Relaxed structures from a DFT study of RuO(tmm) adsorbed on Ru(10-11)

They can include metastable forms and reference structures, such as a clean host or a free molecule. Learned potentials proposed many of the starting structures, and made any amorphous part.

A slab (C4H6ORu57), relaxed in rev-vdW-DF2 with the first 28 atoms held:
68
Lattice="9.7555 0 0 -4.8777 9.4871 0 0 0 25" pbc="T T F"
Ru 3.493 0 6
Ru 8.371 1.355 6
Ru 3.493 2.711 6
Ru -1.385 4.066 6
Ru 3.493 5.421 6
Ru -1.385 6.777 6
Ru 3.493 8.132 6
Ru 0.866 0 6.343
Ru 5.743 1.355 6.343
Ru 0.866 2.711 6.343
Ru 5.744 4.066 6.343
Ru 0.866 5.421 6.343
Ru 5.744 6.777 6.343
Ru 0.866 8.132 6.343
Ru 7.241 0 8.058
Ru 2.363 1.355 8.058
Ru 7.241 2.711 8.058
Ru 2.363 4.066 8.058
Ru -2.515 5.421 8.058
Ru 2.363 6.777 8.058
Ru -2.515 8.132 8.058
Ru 4.614 0 8.401
Ru -0.264 1.355 8.401
Ru 4.614 2.711 8.401
Ru -0.264 4.066 8.401
Ru 4.614 5.421 8.401
Ru -0.264 6.777 8.401
Ru 4.614 8.132 8.401
Ru 1.219 0.012 10.138
Ru 6.113 1.353 10.122
Ru 6.127 6.805 10.14
Ru 1.212 8.126 10.134
Ru 1.24 2.726 10.176
Ru 6.118 4.062 10.154
Ru 1.24 5.427 10.177
Ru 8.351 0 10.485
Ru 3.471 1.367 10.486
Ru 8.352 2.706 10.481
Ru 3.497 4.071 10.482
Ru -1.424 5.424 10.497
Ru 3.482 6.785 10.47
Ru -1.404 8.152 10.475
Ru 0.143 1.382 12.14
Ru 0.089 4.072 12.121
Ru 4.999 5.521 12.102
Ru 0.129 6.779 12.139
Ru 5.007 8.161 12.138
Ru 0.13 9.469 12.123
Ru 5.018 2.572 12.167
Ru 2.332 0.031 12.413
Ru 7.234 1.311 12.416
Ru 2.338 8.133 12.414
Ru 2.353 2.66 12.533
Ru 7.234 4.05 12.522
Ru -2.504 6.812 12.528
Ru 2.324 5.506 12.553
O 2.774 4.085 13.881
Ru 4.785 4.299 14.046
H -1.867 4.257 14.403
C -3.02 6.712 14.624
C 6.838 4.181 14.838
H -1.973 6.885 14.948
H -3.636 7.567 14.937
C 6.22 5.439 15.191
H 6.79 3.334 15.531
C 5.005 5.327 15.947
H 4.401 6.221 16.115
H 4.916 4.546 16.711

A slab (C4H6ORu57), relaxed in rev-vdW-DF2 with the first 28 atoms held:
68
Lattice="9.7555 0 0 -4.8777 9.4871 0 0 0 25" pbc="T T F"
Ru 3.493 0 6
Ru 8.371 1.355 6
Ru 3.493 2.711 6
Ru -1.385 4.066 6
Ru 3.493 5.421 6
Ru -1.385 6.777 6
Ru 3.493 8.132 6
Ru 0.866 0 6.343
Ru 5.743 1.355 6.343
Ru 0.866 2.711 6.343
Ru 5.744 4.066 6.343
Ru 0.866 5.421 6.343
Ru 5.744 6.777 6.343
Ru 0.866 8.132 6.343
Ru 7.241 0 8.058
Ru 2.363 1.355 8.058
Ru 7.241 2.711 8.058
Ru 2.363 4.066 8.058
Ru -2.515 5.421 8.058
Ru 2.363 6.777 8.058
Ru -2.515 8.132 8.058
Ru 4.614 0 8.401
Ru -0.264 1.355 8.401
Ru 4.614 2.711 8.401
Ru -0.264 4.066 8.401
Ru 4.614 5.421 8.401
Ru -0.264 6.777 8.401
Ru 4.614 8.132 8.401
Ru 6.09 1.366 10.148
Ru 1.236 2.718 10.116
Ru 1.227 5.416 10.14
Ru 1.223 8.152 10.132
Ru -3.677 9.485 10.141
Ru 6.104 4.073 10.166
Ru 6.103 6.776 10.161
Ru 8.342 0.01 10.501
Ru 3.466 1.361 10.478
Ru 8.355 2.711 10.472
Ru 3.498 4.068 10.487
Ru -1.402 5.432 10.495
Ru 3.481 6.774 10.495
Ru -1.404 8.12 10.484
Ru 0.138 1.355 12.136
Ru 5.029 8.137 12.146
Ru 0.106 9.486 12.117
Ru 4.987 2.694 12.171
Ru 0.079 4.006 12.175
Ru 4.959 5.439 12.18
Ru 0.16 6.87 12.176
Ru 2.328 0.007 12.408
Ru 7.242 1.318 12.422
Ru 2.31 2.707 12.404
Ru 2.385 8.203 12.413
Ru 7.226 4.003 12.534
Ru 2.296 5.425 12.487
Ru -2.478 6.838 12.489
O 0.938 6.104 13.876
Ru -0.917 5.404 14.018
H 4.939 2.676 14.117
C 6.058 2.978 14.15
C 5.1 5.288 14.316
C 6.22 4.361 14.572
H 4.123 4.866 14.617
H 6.606 2.202 14.713
H 5.246 6.273 14.78
C -2.386 4.779 15.369
H -1.873 3.952 15.892
H -2.58 5.64 16.029

A slab (C4H6ORu57), relaxed in rev-vdW-DF2 with the first 28 atoms held:
68
Lattice="9.7555 0 0 -4.8777 9.4871 0 0 0 25" pbc="T T F"
Ru 3.493 0 6
Ru 8.371 1.355 6
Ru 3.493 2.711 6
Ru -1.385 4.066 6
Ru 3.493 5.421 6
Ru -1.385 6.777 6
Ru 3.493 8.132 6
Ru 0.866 0 6.343
Ru 5.743 1.355 6.343
Ru 0.866 2.711 6.343
Ru 5.744 4.066 6.343
Ru 0.866 5.421 6.343
Ru 5.744 6.777 6.343
Ru 0.866 8.132 6.343
Ru 7.241 0 8.058
Ru 2.363 1.355 8.058
Ru 7.241 2.711 8.058
Ru 2.363 4.066 8.058
Ru -2.515 5.421 8.058
Ru 2.363 6.777 8.058
Ru -2.515 8.132 8.058
Ru 4.614 0 8.401
Ru -0.264 1.355 8.401
Ru 4.614 2.711 8.401
Ru -0.264 4.066 8.401
Ru 4.614 5.421 8.401
Ru -0.264 6.777 8.401
Ru 4.614 8.132 8.401
Ru 1.224 0.016 10.144
Ru 6.122 1.356 10.119
Ru 6.098 4.072 10.099
Ru 6.109 6.793 10.086
Ru 1.222 8.12 10.146
Ru 1.241 2.727 10.187
Ru 1.241 5.426 10.188
Ru 8.345 0 10.48
Ru 3.481 1.36 10.473
Ru 8.351 2.721 10.477
Ru 3.493 4.071 10.489
Ru -1.431 5.42 10.518
Ru 3.493 6.789 10.465
Ru -1.41 8.135 10.491
Ru 5.022 0.006 12.117
Ru 0.138 1.354 12.132
Ru 5.026 5.56 12.144
Ru 0.156 6.791 12.143
Ru 5.049 8.133 12.114
Ru 5.032 2.604 12.167
Ru 0.074 4.065 12.172
Ru 2.338 0.036 12.421
Ru 7.251 1.309 12.415
Ru 2.35 8.123 12.416
Ru -2.477 6.826 12.516
Ru 2.327 2.669 12.565
Ru 7.197 4.059 12.567
Ru 2.339 5.451 12.572
Ru 4.357 4.111 13.918
O 2.393 4.061 14.052
C -1.338 3.959 14.371
H -0.318 4.405 14.392
C -2.209 6.322 14.587
C -2.423 4.872 14.667
H -1.363 2.961 14.819
H -1.188 6.634 14.849
H -2.963 6.92 15.117
C 6.056 4.345 15.195
H 6.163 3.346 15.649
H 5.571 5.058 15.889

A slab (C4H6ORu57), relaxed in rev-vdW-DF2 with the first 28 atoms held:
68
Lattice="9.7555 0 0 -4.8777 9.4871 0 0 0 25" pbc="T T F"
Ru 3.493 0 6
Ru 8.371 1.355 6
Ru 3.493 2.711 6
Ru -1.385 4.066 6
Ru 3.493 5.421 6
Ru -1.385 6.777 6
Ru 3.493 8.132 6
Ru 0.866 0 6.343
Ru 5.743 1.355 6.343
Ru 0.866 2.711 6.343
Ru 5.744 4.066 6.343
Ru 0.866 5.421 6.343
Ru 5.744 6.777 6.343
Ru 0.866 8.132 6.343
Ru 7.241 0 8.058
Ru 2.363 1.355 8.058
Ru 7.241 2.711 8.058
Ru 2.363 4.066 8.058
Ru -2.515 5.421 8.058
Ru 2.363 6.777 8.058
Ru -2.515 8.132 8.058
Ru 4.614 0 8.401
Ru -0.264 1.355 8.401
Ru 4.614 2.711 8.401
Ru -0.264 4.066 8.401
Ru 4.614 5.421 8.401
Ru -0.264 6.777 8.401
Ru 4.614 8.132 8.401
Ru 6.105 1.372 10.122
Ru 1.201 2.711 10.139
Ru 6.088 4.079 10.14
Ru 1.245 5.429 10.119
Ru 1.232 8.128 10.142
Ru 1.231 0.003 10.18
Ru 6.099 6.783 10.168
Ru 3.476 1.368 10.445
Ru 8.338 2.704 10.495
Ru 3.46 4.071 10.483
Ru -1.407 5.426 10.482
Ru 3.493 6.789 10.492
Ru -1.408 8.129 10.489
Ru 3.475 9.476 10.506
Ru 4.97 0.06 12.13
Ru 0.1 1.394 12.136
Ru 4.98 2.738 12.121
Ru 0.14 4.077 12.128
Ru 4.994 5.408 12.133
Ru 0.134 6.7 12.158
Ru 4.994 8.141 12.206
Ru 7.21 1.403 12.435
Ru 2.33 2.723 12.406
Ru 7.208 4.053 12.407
Ru 2.343 5.411 12.426
Ru -2.461 6.678 12.516
Ru 2.295 8.164 12.497
Ru 2.345 0.07 12.562
O 1.044 9.073 13.848
Ru -0.867 8.221 14.039
H 5.122 8.478 14.241
H 6.426 6.441 14.344
C -3.692 9.12 14.342
H 0.861 0.574 14.807
C -2.465 6.981 14.842
C -2.682 8.373 15.143
H -1.964 6.325 15.562
C -1.654 8.982 15.935
H 3.243 0.582 16.039
H -1.218 8.42 16.766

A slab (C4H6ORu57), relaxed in rev-vdW-DF2 with the first 28 atoms held:
68
Lattice="9.7555 0 0 -4.8777 9.4871 0 0 0 25" pbc="T T F"
Ru 3.493 0 6
Ru 8.371 1.355 6
Ru 3.493 2.711 6
Ru -1.385 4.066 6
Ru 3.493 5.421 6
Ru -1.385 6.777 6
Ru 3.493 8.132 6
Ru 0.866 0 6.343
Ru 5.743 1.355 6.343
Ru 0.866 2.711 6.343
Ru 5.744 4.066 6.343
Ru 0.866 5.421 6.343
Ru 5.744 6.777 6.343
Ru 0.866 8.132 6.343
Ru 7.241 0 8.058
Ru 2.363 1.355 8.058
Ru 7.241 2.711 8.058
Ru 2.363 4.066 8.058
Ru -2.515 5.421 8.058
Ru 2.363 6.777 8.058
Ru -2.515 8.132 8.058
Ru 4.614 0 8.401
Ru -0.264 1.355 8.401
Ru 4.614 2.711 8.401
Ru -0.264 4.066 8.401
Ru 4.614 5.421 8.401
Ru -0.264 6.777 8.401
Ru 4.614 8.132 8.401
Ru 1.238 0.004 10.128
Ru 1.233 2.713 10.146
Ru 1.234 5.43 10.129
Ru 6.12 1.358 10.158
Ru 6.121 4.072 10.159
Ru 6.085 6.778 10.153
Ru 1.212 8.144 10.153
Ru 3.469 1.355 10.467
Ru -1.381 2.713 10.482
Ru 3.468 4.077 10.467
Ru -1.396 5.437 10.471
Ru 3.452 6.786 10.499
Ru -1.423 8.134 10.498
Ru 3.483 9.483 10.474
Ru 4.988 2.715 12.089
Ru 5.008 5.449 12.125
Ru 0.136 6.768 12.128
Ru 5.018 8.153 12.127
Ru 0.133 9.468 12.121
Ru 0.093 1.329 12.181
Ru 0.093 4.107 12.177
Ru -2.543 6.769 12.424
Ru 2.338 8.147 12.426
Ru 2.35 5.449 12.458
Ru -2.525 9.477 12.454
Ru 7.189 1.323 12.552
Ru 2.396 2.718 12.562
Ru 7.191 4.112 12.553
Ru -0.872 2.715 13.985
O 6.906 2.719 14.011
C 2.851 1.509 14.36
C 2.827 3.96 14.355
H 2.337 0.562 14.649
H 3.927 1.489 14.57
H 3.901 3.997 14.569
C 2.12 2.727 14.675
H 2.293 4.894 14.651
C 0.765 2.714 15.26
H 0.584 1.803 15.861
H 0.571 3.619 15.867
